Relaxed point defects in Bi2Ti4O11 (C2/c)

Each is one defect in a periodic cell, named by the atoms that it adds and removes. Nearby atoms may have rearranged, and its site needn't be the most stable one. Unless it was free, the lattice is the bulk crystal's, which may come from another functional.

One interstitial Bi atom (Bi13O66Ti24, charge +4, atomic moments summing to 0.9 μB), loosely relaxed in r2SCAN:
103
Lattice="7.3363 -5.7069 0.0081 7.3363 5.7069 0.0081 -0.8034 0 14.9788" pbc="T T T"
Ti 9.494 -0.934 0.033
Ti 9.468 2.864 0.168
O 1.997 -0.919 0.502
O 9.38 0.923 0.523
O 9.494 -2.863 0.597
O 6.506 -2.862 0.957
O 3.881 -2.765 1.225
O 3.878 0.841 1.208
O 6.6 1.037 1.195
O 6.588 4.662 1.197
O 11.229 -0.893 1.277
O 8.382 -4.68 1.901
O 8.394 -1.026 1.899
O 8.469 2.861 2.015
Ti 7.805 -2.853 2.142
Ti 1.043 -0.747 2.178
Ti 8.356 0.755 2.151
Bi 3.609 2.782 2.217
Bi 6.412 2.86 2.62
Bi 4.611 -1.109 2.74
Bi 11.937 0.823 2.844
O 2.535 -0.852 3.375
O 9.855 0.868 3.362
O 9.413 -2.875 3.617
O 6.792 -2.765 3.626
O 7.273 1.153 3.775
O 7.22 4.595 3.761
O 4.523 1.005 4.033
O 4.313 -2.875 4.149
O 11.749 -1.003 4.13
Bi 9.666 2.807 4.915
Bi 9.761 -1.01 5.033
Bi 2.68 0.897 5.124
Ti 6.272 -2.857 5.419
Ti 6.248 0.936 5.394
O 5.846 -4.759 5.509
O 5.859 -0.949 5.54
Ti 6.284 4.772 5.455
O 5.935 2.856 5.625
O 7.852 -2.858 6.27
O 10.429 -2.762 6.27
O 3.048 -1.137 6.261
O 10.362 1.064 6.259
O 7.721 0.896 6.438
O 7.78 4.803 6.417
O 4.732 0.944 6.824
O 5.029 -2.854 7.022
O 12.261 -0.942 6.982
Ti 4.812 -0.966 7.261
Ti 12.122 0.982 7.264
Ti 4.824 2.878 7.253
Ti 9.057 -2.861 7.778
Ti 1.747 -0.977 7.79
Ti 9.052 0.947 7.774
O 8.958 -0.959 7.989
O 1.644 0.937 7.974
O 8.887 2.839 8.014
O 6.098 -4.81 8.588
O 6.11 -0.831 8.574
O 10.83 0.913 8.741
O 3.472 2.82 8.742
O 6.059 2.761 8.661
O 3.505 -1.005 8.751
O 7.945 -2.856 9.379
O 8.056 0.947 9.499
O 8.015 4.742 9.464
Ti 7.591 -4.76 9.594
Ti 7.608 -0.942 9.608
Ti 7.606 2.846 9.611
Bi 11.506 -0.78 10.119
Bi 4.189 1.145 10.121
Bi 4.22 -2.661 10.186
O 9.454 -0.967 10.808
O 2.115 1.008 10.794
O 9.497 2.891 10.823
O 6.72 -4.837 11.222
O 6.717 -1.013 11.22
O 6.824 2.793 11.305
O 4.029 -0.902 11.588
O 11.353 0.928 11.594
O 4.085 2.854 11.613
Bi 1.946 -0.769 12.139
Bi 9.349 -2.7 12.223
Bi 9.273 1.12 12.158
Ti 5.756 -4.744 12.798
Ti 5.779 -0.976 12.818
Ti 5.827 2.846 12.843
O 5.353 -2.866 12.95
O 5.498 0.934 13.088
O 5.488 4.742 13.09
O 10.015 -0.994 13.705
O 2.66 0.886 13.662
O 9.907 2.774 13.693
O 7.323 -4.656 13.821
O 7.345 -1.079 13.838
O 7.284 2.841 13.978
O 4.539 -0.963 14.47
O 11.862 0.928 14.491
O 4.478 2.831 14.56
Ti 4.303 -2.87 14.707
Ti 11.845 -0.947 14.794
Ti 4.501 0.916 14.782
Ti 1.331 0.93 14.98

O in place of one Ti atom (Bi12O67Ti23, charge -2), loosely relaxed in r2SCAN:
102
Lattice="7.3363 -5.7069 0.0081 7.3363 5.7069 0.0081 -0.8034 0 14.9788" pbc="T T T"
Ti 9.476 -0.916 0.246
Ti 9.49 2.912 0.294
O 9.22 -3.018 0.475
O 1.908 -1.025 0.544
O 9.447 0.888 0.55
O 6.662 0.85 0.966
O 6.485 -2.91 1.149
O 6.5 4.896 1.203
O 3.9 -2.77 1.256
O 11.238 -1.044 1.291
O 4.077 0.956 1.364
O 8.486 -1.042 1.926
O 8.383 2.796 1.94
Ti 7.989 -2.962 2.139
Ti 8.013 0.895 2.093
Ti 8.099 4.786 2.062
O 8.314 -4.785 2.598
Bi 4.637 -1.111 2.696
Bi 11.846 0.723 2.664
Bi 4.648 2.623 2.729
O 9.907 -2.884 3.402
O 2.562 -1.048 3.353
O 9.821 0.904 3.374
O 7.021 0.923 3.692
O 7.127 -2.583 3.769
O 7.174 4.52 3.797
O 4.439 -2.91 4.128
O 4.367 0.886 4.123
O 11.762 -0.924 4.166
Bi 2.232 0.819 4.585
Bi 9.695 -1.101 4.808
Bi 9.72 2.721 4.811
Ti 6.259 4.72 5.313
Ti 6.24 -2.856 5.354
Ti 6.238 0.93 5.373
O 5.908 -4.763 5.53
O 5.823 -0.947 5.577
O 5.797 2.825 5.552
O 3.019 -1.03 6.244
O 10.382 0.977 6.222
O 10.368 -2.752 6.264
O 7.766 0.947 6.329
O 7.758 -2.866 6.368
O 7.718 4.734 6.423
O 4.927 -2.869 6.967
O 12.249 -0.947 7.007
O 4.883 0.948 6.996
Ti 4.757 -0.929 7.237
Ti 12.129 0.962 7.231
Ti 4.773 2.886 7.235
Ti 9.044 -2.877 7.712
Ti 1.712 -0.972 7.678
Ti 9.06 0.932 7.733
O 8.917 -0.964 7.989
O 1.598 0.936 7.997
O 8.927 2.831 8
O 6.076 -4.763 8.627
O 6.065 -0.992 8.605
O 6.063 2.847 8.619
O 10.799 0.899 8.714
O 3.462 -0.982 8.763
O 3.46 2.824 8.765
O 7.974 -2.869 9.397
O 7.952 0.937 9.375
O 7.983 4.744 9.41
Ti 7.602 -4.77 9.587
Ti 7.595 -0.965 9.601
Ti 7.602 2.865 9.592
Bi 11.431 -0.787 10.122
Bi 4.13 -2.525 10.188
Bi 4.166 1.216 10.208
O 9.418 -0.898 10.814
O 2.089 1.009 10.843
O 9.439 2.831 10.836
O 6.708 -1.045 11.227
O 6.76 2.774 11.233
O 6.747 -4.847 11.27
O 4.005 -0.878 11.635
O 4.072 2.95 11.617
O 11.384 0.905 11.684
Bi 9.271 1.225 12.307
Bi 9.333 -2.67 12.377
Bi 1.994 -0.495 12.48
Ti 5.703 -4.745 12.779
Ti 5.853 -0.91 12.872
Ti 5.928 2.813 12.896
O 5.403 -2.846 13.033
O 5.571 0.942 12.999
O 5.628 4.766 13.161
O 2.898 1.144 13.489
O 7.577 -4.347 13.568
O 10.049 -1.055 13.784
O 7.467 2.744 13.824
O 10.015 2.754 13.755
O 7.399 -1.02 13.858
O 4.475 -0.948 14.44
O 11.904 0.936 14.481
O 4.666 2.848 14.54
Ti 4.391 -2.863 14.732
Ti 11.794 -0.997 14.79
Ti 4.276 0.947 14.798
O 7.876 -4.309 14.968

O in place of one Ti atom (Bi12O67Ti23, charge -4), loosely relaxed in r2SCAN:
102
Lattice="7.3363 -5.7069 0.0081 7.3363 5.7069 0.0081 -0.8034 0 14.9788" pbc="T T T"
O 8.824 -2.862 0.064
Ti 9.506 -0.954 0.306
Ti 9.515 2.858 0.276
O 1.973 -1.015 0.453
O 9.375 0.927 0.539
O 9.894 -2.813 1.027
O 6.668 0.897 0.966
O 6.572 4.88 1.11
O 6.463 -2.932 1.186
O 3.906 -2.794 1.269
O 11.304 -0.727 1.26
O 4.154 0.824 1.431
O 8.395 2.838 1.923
O 8.429 -0.982 1.982
Ti 8.16 4.802 1.975
Ti 8.129 -2.952 2.068
Ti 8.031 0.932 2.086
O 8.4 -4.767 2.439
Bi 4.668 -1.151 2.69
Bi 11.948 0.78 2.747
Bi 4.68 2.514 2.844
O 2.576 -1.061 3.31
O 9.866 0.948 3.372
O 9.935 -2.915 3.505
O 7.18 -2.703 3.745
O 7.002 1.011 3.683
O 7.182 4.613 3.742
O 11.765 -0.964 4.14
O 4.441 -2.896 4.173
O 4.367 0.833 4.176
Bi 2.226 0.732 4.584
Bi 9.735 -1.14 4.849
Bi 9.729 2.675 4.814
Ti 6.282 -2.877 5.325
Ti 6.277 4.7 5.29
Ti 6.267 0.916 5.411
O 5.904 -4.788 5.46
O 5.797 2.808 5.492
O 5.895 -0.969 5.576
O 3.031 -0.98 6.237
O 10.374 0.962 6.209
O 10.363 -2.787 6.258
O 7.802 0.954 6.34
O 7.769 -2.911 6.387
O 7.743 4.702 6.401
O 4.909 -2.878 6.929
O 12.244 -0.977 6.935
O 4.934 0.928 6.979
Ti 4.789 -0.982 7.247
Ti 12.157 0.925 7.212
Ti 4.776 2.853 7.261
Ti 9.074 -2.913 7.73
Ti 1.734 -0.987 7.683
Ti 9.106 0.907 7.763
O 8.936 -0.984 7.989
O 1.675 0.908 8.002
O 8.976 2.811 8.015
O 6.229 -4.777 8.352
O 6.135 2.855 8.525
O 6.105 -1.017 8.568
O 10.862 0.843 8.71
O 3.491 2.796 8.746
O 3.485 -1.026 8.762
O 7.996 -2.894 9.414
O 7.964 0.923 9.376
O 7.977 4.728 9.394
Ti 7.569 -4.796 9.587
Ti 7.606 -0.989 9.625
Ti 7.601 2.853 9.607
Bi 4.056 -2.565 10.295
Bi 11.394 -0.789 10.288
Bi 4.028 1.099 10.325
O 9.347 -0.911 10.862
O 1.941 0.919 10.944
O 9.34 2.82 10.868
O 6.373 -4.832 10.951
O 6.652 -1.029 11.194
O 6.629 2.783 11.179
O 3.967 -0.887 11.664
O 11.234 0.942 11.688
O 3.902 2.868 11.663
Bi 9.194 1.185 12.336
Bi 9.185 -2.772 12.485
Bi 1.833 -0.522 12.749
Ti 5.801 -4.768 12.776
Ti 5.859 -0.888 12.892
Ti 5.863 2.827 12.891
O 5.46 0.972 12.983
O 5.431 4.718 13.023
O 5.52 -2.844 13.076
O 7.482 -4.871 13.275
O 2.798 1.152 13.622
O 9.996 -1.139 13.82
O 7.389 -0.778 13.803
O 10.022 2.692 13.782
O 7.44 2.817 13.774
O 11.947 0.932 14.432
O 4.475 -0.953 14.451
O 4.648 2.848 14.585
Ti 4.453 -2.899 14.754
Ti 11.767 -0.967 14.783
Ti 4.296 0.946 14.816

O in place of one Ti atom (Bi12O67Ti23, charge -1, atomic moments summing to 0.9 μB), loosely relaxed in r2SCAN:
102
Lattice="7.3363 -5.7069 0.0081 7.3363 5.7069 0.0081 -0.8034 0 14.9788" pbc="T T T"
Ti 9.52 -0.84 0.233
Ti 9.495 2.985 0.296
O 9.24 -3.209 0.424
O 1.92 -0.959 0.549
O 9.486 0.925 0.515
O 6.681 0.862 0.955
O 6.51 -2.928 1.166
O 3.906 -2.745 1.248
O 6.509 4.902 1.19
O 11.238 -1.098 1.273
O 4.105 0.952 1.365
O 8.499 -1.058 1.849
O 8.394 2.815 1.918
Ti 8.019 0.918 2.084
Ti 8.094 4.823 2.083
Ti 7.97 -2.91 2.268
O 8.277 -4.76 2.622
Bi 4.626 -1.064 2.713
Bi 11.831 0.771 2.689
Bi 4.626 2.654 2.73
O 9.884 -2.853 3.399
O 2.557 -1.028 3.364
O 9.804 0.895 3.371
O 7.026 0.92 3.679
O 7.098 -2.52 3.798
O 7.166 4.501 3.787
O 4.435 -2.942 4.119
O 4.372 0.909 4.139
O 11.77 -0.907 4.171
Bi 2.265 0.839 4.614
Bi 9.727 2.755 4.81
Bi 9.724 -1.055 4.864
Ti 6.26 4.713 5.31
Ti 6.211 -2.862 5.422
Ti 6.242 0.926 5.359
O 5.914 -4.767 5.538
O 5.808 -0.944 5.586
O 5.816 2.82 5.564
O 3.018 -1.026 6.247
O 10.381 0.967 6.222
O 10.369 -2.777 6.267
O 7.77 0.931 6.32
O 7.759 -2.869 6.361
O 7.723 4.737 6.414
O 4.923 -2.87 6.974
O 12.241 -0.948 7.012
O 4.883 0.95 7.012
Ti 4.759 -0.916 7.244
Ti 12.13 0.944 7.246
Ti 4.778 2.876 7.224
Ti 9.04 -2.882 7.724
Ti 1.701 -0.972 7.688
Ti 9.052 0.931 7.735
O 8.92 -0.969 7.983
O 1.603 0.934 7.994
O 8.917 2.828 7.992
O 6.074 -4.766 8.634
O 6.055 -0.995 8.624
O 6.045 2.851 8.636
O 10.797 0.905 8.714
O 3.456 -0.99 8.76
O 3.457 2.837 8.77
O 7.97 -2.875 9.393
O 7.955 0.935 9.378
O 7.973 4.742 9.412
Ti 7.603 -4.773 9.603
Ti 7.597 -0.966 9.609
Ti 7.595 2.859 9.589
Bi 4.143 -2.55 10.136
Bi 11.403 -0.838 10.072
Bi 4.179 1.202 10.189
O 9.414 -0.923 10.806
O 2.112 0.976 10.821
O 9.449 2.863 10.834
O 6.727 -1.056 11.238
O 6.786 2.742 11.243
O 6.751 -4.835 11.285
O 4.05 -0.912 11.62
O 4.089 2.925 11.608
O 11.349 0.905 11.661
Bi 9.239 1.297 12.327
Bi 9.349 -2.653 12.354
Bi 2.051 -0.579 12.423
Ti 5.584 -4.769 12.708
Ti 5.88 -0.933 12.889
Ti 5.929 2.806 12.897
O 5.439 -2.878 13.045
O 5.59 0.924 13.007
O 5.62 4.76 13.142
O 2.879 1.07 13.499
O 7.57 -4.355 13.634
O 10.027 2.81 13.734
O 10.059 -1.057 13.76
O 7.482 2.757 13.818
O 7.424 -1.068 13.871
O 4.516 -0.966 14.448
O 11.867 0.928 14.469
O 4.668 2.833 14.528
Ti 4.421 -2.874 14.764
Ti 11.804 -1.004 14.785
Ti 4.282 0.932 14.768
O 7.641 -4.233 14.959

O in place of one Bi atom (Bi11O67Ti24, charge +1), loosely relaxed in r2SCAN:
102
Lattice="7.3363 -5.7069 0.0081 7.3363 5.7069 0.0081 -0.8034 0 14.9788" pbc="T T T"
Ti 2.124 0.961 0.237
Ti 9.342 -0.895 0.251
Ti 9.473 2.896 0.302
O 9.207 -2.83 0.52
O 1.951 -0.922 0.547
O 9.448 0.977 0.641
O 6.507 1.065 1.077
O 6.396 -2.811 1.232
O 3.842 1.176 1.222
O 6.342 4.663 1.16
O 3.894 -2.761 1.285
O 11.139 -1.1 1.292
O 8.283 -4.75 1.911
O 8.25 -0.897 1.868
O 8.43 2.905 2.013
Ti 7.863 4.764 2.063
Ti 8.092 -2.894 2.161
Ti 7.966 0.997 2.188
Bi 5.215 -1.485 2.615
Bi 11.674 0.754 2.643
Bi 4.415 2.888 2.58
O 9.724 -2.725 3.307
O 2.708 -0.691 3.32
O 9.706 0.905 3.439
O 7.02 -2.527 3.705
O 6.935 0.936 3.724
O 7.144 4.741 3.749
O 4.196 0.782 4.032
O 4.456 -2.958 4.108
O 11.718 -0.957 4.13
O 2.931 0.357 4.107
Bi 9.642 -1.205 4.904
Bi 9.767 2.701 4.957
Ti 6.312 -2.873 5.439
Ti 6.292 4.734 5.371
Ti 6.355 0.959 5.495
O 5.82 2.823 5.535
O 5.967 -4.764 5.585
O 5.843 -0.917 5.56
O 7.867 -2.762 6.296
O 10.424 -2.684 6.314
O 3.078 -1.231 6.343
O 7.903 1.011 6.331
O 10.438 1.104 6.28
O 7.759 4.59 6.41
O 5.073 -2.856 6.999
O 12.298 -0.926 6.982
O 4.962 0.953 6.993
Ti 4.775 -0.928 7.224
Ti 4.794 2.88 7.233
Ti 12.191 0.956 7.261
Ti 9.119 -2.911 7.737
Ti 1.739 -0.959 7.693
Ti 9.129 0.934 7.849
O 8.932 -0.954 8.015
O 1.545 0.931 7.962
O 8.982 2.838 8.109
O 6.081 -0.977 8.63
O 6.084 2.876 8.634
O 6.079 -4.769 8.666
O 3.488 2.732 8.746
O 3.495 -0.881 8.796
O 10.845 0.873 8.757
O 8.029 -2.867 9.429
O 7.987 0.942 9.436
O 8.012 4.762 9.458
Ti 7.62 -4.761 9.61
Ti 7.595 -0.969 9.58
Ti 7.608 2.882 9.604
Bi 4.141 -2.582 10.144
Bi 11.54 -0.728 10.235
Bi 4.205 1.156 10.162
O 9.462 -0.905 10.858
O 2.137 0.996 10.851
O 9.451 2.88 10.865
O 6.757 -4.833 11.265
O 6.733 -1.047 11.255
O 6.776 2.786 11.284
O 4.035 2.917 11.608
O 4.015 -0.954 11.655
O 11.37 0.977 11.663
Bi 9.327 -2.631 12.253
Bi 1.937 -0.71 12.266
Bi 9.29 1.168 12.284
Ti 5.814 -0.932 12.837
Ti 5.862 -4.743 12.868
Ti 5.874 2.83 12.883
O 5.415 0.947 13.035
O 5.474 -2.852 13.093
O 5.47 4.753 13.061
O 2.609 0.861 13.728
O 9.937 -0.942 13.751
O 9.968 2.808 13.772
O 7.357 -4.762 13.876
O 7.325 -0.859 13.874
O 7.343 2.807 13.957
O 4.452 2.851 14.401
O 4.517 -0.949 14.533
O 11.85 0.934 14.533
Ti 11.669 -0.995 14.636
Ti 4.366 -2.888 14.703
Ti 4.373 0.932 14.761

O in place of one Bi atom (Bi11O67Ti24, charge -1), loosely relaxed in r2SCAN:
102
Lattice="7.3363 -5.7069 0.0081 7.3363 5.7069 0.0081 -0.8034 0 14.9788" pbc="T T T"
Ti 2.127 0.995 0.239
Ti 9.407 -0.888 0.261
Ti 9.482 2.917 0.289
O 9.246 -2.811 0.497
O 1.974 -0.904 0.512
O 9.378 0.999 0.572
O 6.509 1.079 1.088
O 6.456 4.743 1.131
O 6.43 -2.81 1.202
O 3.86 1.138 1.186
O 3.893 -2.747 1.279
O 11.176 -0.979 1.259
O 8.347 -4.72 1.911
O 8.28 -0.889 1.854
O 8.46 2.919 2.015
Ti 7.952 4.8 2.106
Ti 8.057 -2.852 2.159
Ti 7.998 1 2.166
Bi 4.978 -1.401 2.691
Bi 11.776 0.671 2.703
Bi 4.448 2.641 2.705
O 9.756 -2.701 3.278
O 2.732 -0.865 3.348
O 9.756 0.884 3.39
O 7.044 -2.573 3.718
O 6.978 0.955 3.721
O 7.13 4.76 3.751
O 4.289 0.756 3.977
O 4.455 -2.95 4.154
O 11.727 -0.933 4.207
O 2.905 0.321 4.161
Bi 9.642 -1.173 4.844
Bi 9.735 2.799 4.881
Ti 6.306 -2.886 5.435
Ti 6.268 4.731 5.374
Ti 6.279 0.926 5.452
O 5.785 2.814 5.513
O 5.952 -4.773 5.6
O 5.835 -0.956 5.575
O 7.849 -2.795 6.318
O 10.409 -2.664 6.313
O 10.406 1.112 6.289
O 3.064 -1.311 6.373
O 7.8 0.975 6.367
O 7.744 4.578 6.411
O 5.078 -2.879 7.028
O 12.309 -0.941 7.009
O 4.903 0.933 6.966
Ti 4.757 -0.953 7.229
Ti 4.777 2.868 7.223
Ti 12.148 0.951 7.257
Ti 9.107 -2.909 7.724
Ti 1.726 -0.971 7.687
Ti 9.1 0.93 7.792
O 8.926 -0.961 8.023
O 1.538 0.922 7.96
O 8.963 2.823 8.118
O 6.073 -0.975 8.619
O 6.079 2.841 8.613
O 6.058 -4.781 8.675
O 3.482 2.72 8.743
O 3.48 -0.879 8.81
O 10.822 0.865 8.762
O 8.011 -2.872 9.416
O 7.974 0.933 9.435
O 7.994 4.749 9.444
Ti 7.601 -4.765 9.597
Ti 7.59 -0.966 9.578
Ti 7.597 2.864 9.596
Bi 4.134 -2.566 10.168
Bi 11.527 -0.702 10.228
Bi 4.194 1.161 10.176
O 2.126 0.992 10.841
O 9.453 -0.903 10.854
O 9.439 2.884 10.874
O 6.714 -1.05 11.237
O 6.75 -4.836 11.262
O 6.748 2.792 11.268
O 4.02 2.912 11.62
O 4.003 -0.936 11.663
O 11.361 0.991 11.659
Bi 9.312 -2.597 12.286
Bi 1.926 -0.68 12.284
Bi 9.294 1.196 12.32
Ti 5.86 -4.744 12.876
Ti 5.845 -0.93 12.859
Ti 5.867 2.86 12.882
O 5.442 0.959 13.029
O 5.477 -2.846 13.091
O 5.463 4.765 13.06
O 9.964 -0.95 13.726
O 2.628 0.89 13.712
O 7.37 -0.874 13.843
O 9.981 2.814 13.772
O 7.369 -4.747 13.863
O 7.356 2.848 13.925
O 4.488 2.867 14.42
O 4.542 -0.936 14.504
O 11.858 0.949 14.506
Ti 4.402 -2.877 14.746
Ti 11.691 -0.982 14.72
Ti 4.397 0.942 14.748

O in place of one Bi atom (Bi11O67Ti24, charge -3), loosely relaxed in r2SCAN:
102
Lattice="7.3363 -5.7069 0.0081 7.3363 5.7069 0.0081 -0.8034 0 14.9788" pbc="T T T"
Ti 9.451 -0.924 0.244
Ti 9.442 2.865 0.245
Ti 2.122 0.964 0.27
O 9.28 0.943 0.438
O 9.368 -2.854 0.514
O 2.07 -0.962 0.52
O 6.534 -2.92 1.083
O 6.502 4.799 1.056
O 3.866 -2.98 1.225
O 11.198 -0.799 1.228
O 6.41 0.867 1.208
O 3.851 1.008 1.278
O 8.192 2.81 1.719
O 8.395 -4.781 1.94
O 8.335 -0.947 1.861
Ti 7.993 0.95 2.13
Ti 8.037 -2.87 2.174
Ti 8.014 4.745 2.178
Bi 4.455 2.867 2.575
Bi 11.854 0.93 2.721
Bi 4.312 -1.014 2.843
O 2.267 -1.438 3.22
O 9.787 -2.687 3.264
O 9.822 0.974 3.309
O 7.075 -2.759 3.73
O 7.006 4.693 3.707
O 7.282 1.055 3.829
O 4.734 1.299 4.131
O 4.373 -2.875 4.209
O 11.734 -0.954 4.181
O 3.568 0.435 4.218
Bi 9.685 -1.158 4.825
Bi 9.623 2.752 4.871
Ti 6.257 -2.842 5.4
Ti 6.305 0.968 5.421
Ti 6.245 4.765 5.391
O 5.82 -0.915 5.515
O 5.889 -4.738 5.578
O 5.967 2.881 5.69
O 10.401 -2.626 6.321
O 10.401 0.967 6.328
O 7.775 -2.759 6.372
O 3.042 -1.262 6.359
O 7.774 4.741 6.369
O 7.771 0.903 6.485
O 5.022 -2.85 7.034
O 12.31 -0.918 7.035
O 4.885 0.959 6.963
Ti 4.733 -0.913 7.197
Ti 4.782 2.889 7.241
Ti 12.132 0.984 7.261
Ti 9.085 -2.892 7.708
Ti 1.723 -0.953 7.68
Ti 9.096 0.922 7.797
O 1.574 0.94 7.995
O 8.959 -0.967 8.085
O 8.935 2.832 8.073
O 6.08 -0.95 8.585
O 6.066 2.836 8.632
O 6.073 -4.768 8.663
O 3.488 -0.895 8.798
O 10.837 0.919 8.813
O 3.475 2.754 8.767
O 7.985 -2.869 9.42
O 7.97 4.744 9.426
O 7.987 0.938 9.475
Ti 7.607 -4.762 9.609
Ti 7.574 -0.962 9.577
Ti 7.594 2.861 9.596
Bi 4.14 -2.575 10.167
Bi 11.488 -0.706 10.217
Bi 4.154 1.163 10.171
O 2.108 0.956 10.842
O 9.441 -0.934 10.871
O 9.433 2.897 10.86
O 6.684 -1.047 11.224
O 6.705 2.764 11.241
O 6.744 -4.84 11.262
O 11.356 0.991 11.632
O 4.007 -0.933 11.66
O 4.008 2.862 11.657
Bi 9.297 -2.605 12.313
Bi 1.954 -0.718 12.329
Bi 9.307 1.222 12.32
Ti 5.85 -4.748 12.882
Ti 5.844 -0.964 12.874
Ti 5.838 2.844 12.873
O 5.453 4.743 13.03
O 5.476 -2.866 13.052
O 5.48 0.934 13.101
O 9.972 -1.025 13.718
O 2.642 0.887 13.745
O 9.979 2.845 13.698
O 7.381 -1 13.823
O 7.392 2.871 13.805
O 7.359 -4.789 13.891
O 11.827 0.944 14.416
O 4.516 -0.979 14.482
O 4.529 2.832 14.507
Ti 4.406 -2.867 14.786
Ti 11.753 -0.944 14.754
Ti 4.395 0.927 14.792

O in place of one Bi atom (Bi11O67Ti24, charge -5), loosely relaxed in r2SCAN:
102
Lattice="7.3363 -5.7069 0.0081 7.3363 5.7069 0.0081 -0.8034 0 14.9788" pbc="T T T"
Ti 9.491 -0.938 0.214
Ti 2.151 0.973 0.223
Ti 9.508 2.867 0.212
O 2.084 -0.951 0.45
O 9.303 0.954 0.411
O 9.405 -2.848 0.532
O 6.587 -2.863 1.094
O 6.572 4.824 1.094
O 3.903 -2.969 1.179
O 11.255 -0.77 1.219
O 6.487 0.882 1.19
O 3.894 0.946 1.272
O 8.35 2.844 1.799
O 8.421 -4.76 1.92
O 8.441 -0.939 1.918
Ti 8.07 0.951 2.114
Ti 8.124 -2.875 2.184
Ti 8.106 4.754 2.195
Bi 4.516 -0.895 2.708
Bi 11.921 0.847 2.761
Bi 4.586 2.741 2.992
O 2.478 -1.13 3.226
O 9.88 1.011 3.273
O 9.831 -2.776 3.352
O 7.157 -2.721 3.746
O 7.159 4.59 3.743
O 7.322 0.992 3.802
O 4.636 0.827 4.042
O 4.476 -2.795 4.144
O 11.663 -0.916 4.108
Bi 9.635 -1.068 4.757
Bi 9.731 2.89 4.755
Ti 6.229 0.978 5.326
Ti 6.266 -2.842 5.375
O 5.693 2.807 5.36
O 5.788 -4.689 5.477
O 5.879 -0.93 5.591
Ti 6.731 4.864 5.565
O 0.791 0.215 6
O 3.087 -1.208 6.23
O 10.393 -2.463 6.328
O 10.385 0.941 6.27
O 7.744 -2.757 6.425
O 7.712 0.996 6.484
O 7.786 3.704 6.57
O 4.861 0.991 6.942
O 12.585 -0.922 6.979
O 4.943 -2.854 7.058
Ti 4.806 2.919 7.15
Ti 4.751 -0.893 7.175
Ti 12.154 0.95 7.185
Ti 1.635 -0.792 7.386
Ti 9.089 -2.811 7.72
Ti 9.069 0.946 7.724
O 8.873 -0.918 8.077
O 1.663 1.074 8.133
O 9.333 2.787 8.327
O 6.093 2.77 8.55
O 6.108 -4.672 8.595
O 6.008 -0.922 8.643
O 3.411 -0.738 8.669
O 10.878 0.715 8.732
O 3.53 2.902 8.735
O 7.927 4.768 9.212
O 7.978 -2.805 9.492
O 7.972 0.984 9.452
Ti 7.619 -4.736 9.573
Ti 7.551 -0.912 9.58
Ti 7.582 2.912 9.562
Bi 3.779 -2.712 9.743
Bi 4.102 1.038 10.069
Bi 11.554 -0.83 10.214
O 9.496 -0.926 10.862
O 2.088 0.933 10.851
O 9.312 2.931 10.958
O 6.752 -4.892 11.239
O 6.65 2.915 11.172
O 6.786 -0.893 11.28
O 4.052 -0.915 11.56
O 11.368 0.994 11.588
O 4.004 2.834 11.648
Bi 9.309 -2.672 12.257
Bi 9.365 1.133 12.333
Bi 2.07 -0.802 12.357
Ti 5.853 -4.74 12.834
Ti 5.835 -0.952 12.843
Ti 5.857 2.869 12.846
O 5.458 4.755 13.042
O 5.515 -2.851 13.053
O 5.5 0.959 13.097
O 9.985 -1.051 13.716
O 2.674 0.998 13.74
O 10.025 2.841 13.676
O 7.424 2.871 13.77
O 7.367 -4.753 13.881
O 7.345 -0.991 13.896
O 4.486 -0.954 14.45
O 11.855 0.95 14.412
O 4.597 2.854 14.522
Ti 4.46 -2.866 14.801
Ti 11.784 -0.943 14.822
Ti 4.416 0.971 14.791
